Relaxed structures: FrRbMnF5

In FrRbMnF5, every Rb atom was replaced by K, Cs or Tl. Each began in the structure of FrRbMnF5, and the atoms and the lattice relaxed within its symmetry.

FrRbMnF5 (Pmmm), spin-polarized, relaxed in PBEsol:
{"group": "Pmmm", "cell": {"a": 4.215, "b": 5.958, "c": 6.512}, "sites": [["F", "1c", 0, 0, 0.5], ["F", "4v", 0.5, 0.2214, 0.2995], ["Fr", "1a", 0, 0, 0], ["Mn", "1d", 0.5, 0, 0.5], ["Rb", "1g", 0, 0.5, 0.5]]}

FrRbMnF5 (Pmmm), spin-polarized, relaxed in r2SCAN:
{"group": "Pmmm", "cell": {"a": 4.217, "b": 5.97, "c": 6.599}, "sites": [["F", "1c", 0, 0, 0.5], ["F", "4v", 0.5, 0.2214, 0.3016], ["Fr", "1a", 0, 0, 0], ["Mn", "1d", 0.5, 0, 0.5], ["Rb", "1g", 0, 0.5, 0.5]]}

FrRbMnF5 (Pmmm), spin-polarized, relaxed in r2SCAN+rVV10:
{"group": "Pmmm", "cell": {"a": 4.2, "b": 5.876, "c": 6.514}, "sites": [["F", "1c", 0, 0, 0.5], ["F", "4v", 0.5, 0.225, 0.2994], ["Fr", "1a", 0, 0, 0], ["Mn", "1d", 0.5, 0, 0.5], ["Rb", "1g", 0, 0.5, 0.5]]}

FrKMnF5 (Pmmm), spin-polarized, relaxed in PBEsol:
{"group": "Pmmm", "cell": {"a": 4.176, "b": 5.723, "c": 6.537}, "sites": [["F", "1c", 0, 0, 0.5], ["F", "4v", 0.5, 0.231, 0.3009], ["Fr", "1a", 0, 0, 0], ["K", "1g", 0, 0.5, 0.5], ["Mn", "1d", 0.5, 0, 0.5]]}

FrKMnF5 (Pmmm), spin-polarized, relaxed in r2SCAN:
{"group": "Pmmm", "cell": {"a": 4.174, "b": 5.716, "c": 6.634}, "sites": [["F", "1c", 0, 0, 0.5], ["F", "4v", 0.5, 0.232, 0.3035], ["Fr", "1a", 0, 0, 0], ["K", "1g", 0, 0.5, 0.5], ["Mn", "1d", 0.5, 0, 0.5]]}

FrKMnF5 (Pmmm), spin-polarized, relaxed in r2SCAN+rVV10:
{"group": "Pmmm", "cell": {"a": 4.154, "b": 5.631, "c": 6.546}, "sites": [["F", "1c", 0, 0, 0.5], ["F", "4v", 0.5, 0.2354, 0.3012], ["Fr", "1a", 0, 0, 0], ["K", "1g", 0, 0.5, 0.5], ["Mn", "1d", 0.5, 0, 0.5]]}

FrCsMnF5 (Pmmm), spin-polarized, relaxed in PBEsol:
{"group": "Pmmm", "cell": {"a": 4.266, "b": 6.298, "c": 6.471}, "sites": [["Cs", "1g", 0, 0.5, 0.5], ["F", "1c", 0, 0, 0.5], ["F", "4v", 0.5, 0.2088, 0.2977], ["Fr", "1a", 0, 0, 0], ["Mn", "1d", 0.5, 0, 0.5]]}

FrCsMnF5 (Pmmm), spin-polarized, relaxed in r2SCAN:
{"group": "Pmmm", "cell": {"a": 4.271, "b": 6.358, "c": 6.554}, "sites": [["Cs", "1g", 0, 0.5, 0.5], ["F", "1c", 0, 0, 0.5], ["F", "4v", 0.5, 0.2071, 0.2995], ["Fr", "1a", 0, 0, 0], ["Mn", "1d", 0.5, 0, 0.5]]}

FrCsMnF5 (Pmmm), spin-polarized, relaxed in r2SCAN+rVV10:
{"group": "Pmmm", "cell": {"a": 4.252, "b": 6.269, "c": 6.468}, "sites": [["Cs", "1g", 0, 0.5, 0.5], ["F", "1c", 0, 0, 0.5], ["F", "4v", 0.5, 0.21, 0.2971], ["Fr", "1a", 0, 0, 0], ["Mn", "1d", 0.5, 0, 0.5]]}

FrTlMnF5 (Pmmm), spin-polarized, relaxed in PBEsol:
{"group": "Pmmm", "cell": {"a": 4.226, "b": 5.892, "c": 6.517}, "sites": [["F", "1c", 0, 0, 0.5], ["F", "4v", 0.5, 0.2231, 0.2993], ["Fr", "1a", 0, 0, 0], ["Mn", "1d", 0.5, 0, 0.5], ["Tl", "1g", 0, 0.5, 0.5]]}

FrTlMnF5 (Pmmm), spin-polarized, relaxed in r2SCAN:
{"group": "Pmmm", "cell": {"a": 4.229, "b": 5.929, "c": 6.608}, "sites": [["F", "1c", 0, 0, 0.5], ["F", "4v", 0.5, 0.2224, 0.3016], ["Fr", "1a", 0, 0, 0], ["Mn", "1d", 0.5, 0, 0.5], ["Tl", "1g", 0, 0.5, 0.5]]}

FrTlMnF5 (Pmmm), spin-polarized, relaxed in r2SCAN+rVV10:
{"group": "Pmmm", "cell": {"a": 4.213, "b": 5.833, "c": 6.51}, "sites": [["F", "1c", 0, 0, 0.5], ["F", "4v", 0.5, 0.2259, 0.2989], ["Fr", "1a", 0, 0, 0], ["Mn", "1d", 0.5, 0, 0.5], ["Tl", "1g", 0, 0.5, 0.5]]}

FrCsMnF5 (Pmmm), held on the lattice of FrRbMnF5, spin-polarized, relaxed in HSE06:
{"group": "Pmmm", "cell": {"a": 4.237, "b": 6.089, "c": 6.677}, "sites": [["Cs", "1g", 0, 0.5, 0.5], ["F", "1c", 0, 0, 0.5], ["F", "4v", 0.5, 0.2131, 0.3014], ["Fr", "1a", 0, 0, 0], ["Mn", "1d", 0.5, 0, 0.5]]}

FrCsMnF5 (Pmmm), held on the lattice of FrRbMnF5, spin-polarized, relaxed in PBEsol:
{"group": "Pmmm", "cell": {"a": 4.215, "b": 5.958, "c": 6.511}, "sites": [["Cs", "1g", 0, 0.5, 0.5], ["F", "1c", 0, 0, 0.5], ["F", "4v", 0.5, 0.2176, 0.2967], ["Fr", "1a", 0, 0, 0], ["Mn", "1d", 0.5, 0, 0.5]]}

FrCsMnF5 (Pmmm), held on the lattice of FrRbMnF5, spin-polarized, relaxed in r2SCAN:
{"group": "Pmmm", "cell": {"a": 4.218, "b": 5.969, "c": 6.603}, "sites": [["Cs", "1g", 0, 0.5, 0.5], ["F", "1c", 0, 0, 0.5], ["F", "4v", 0.5, 0.2171, 0.2984], ["Fr", "1a", 0, 0, 0], ["Mn", "1d", 0.5, 0, 0.5]]}

FrCsMnF5 (Pmmm), held on the lattice of FrRbMnF5, spin-polarized, relaxed in r2SCAN+rVV10:
{"group": "Pmmm", "cell": {"a": 4.201, "b": 5.873, "c": 6.519}, "sites": [["Cs", "1g", 0, 0.5, 0.5], ["F", "1c", 0, 0, 0.5], ["F", "4v", 0.5, 0.2201, 0.2958], ["Fr", "1a", 0, 0, 0], ["Mn", "1d", 0.5, 0, 0.5]]}
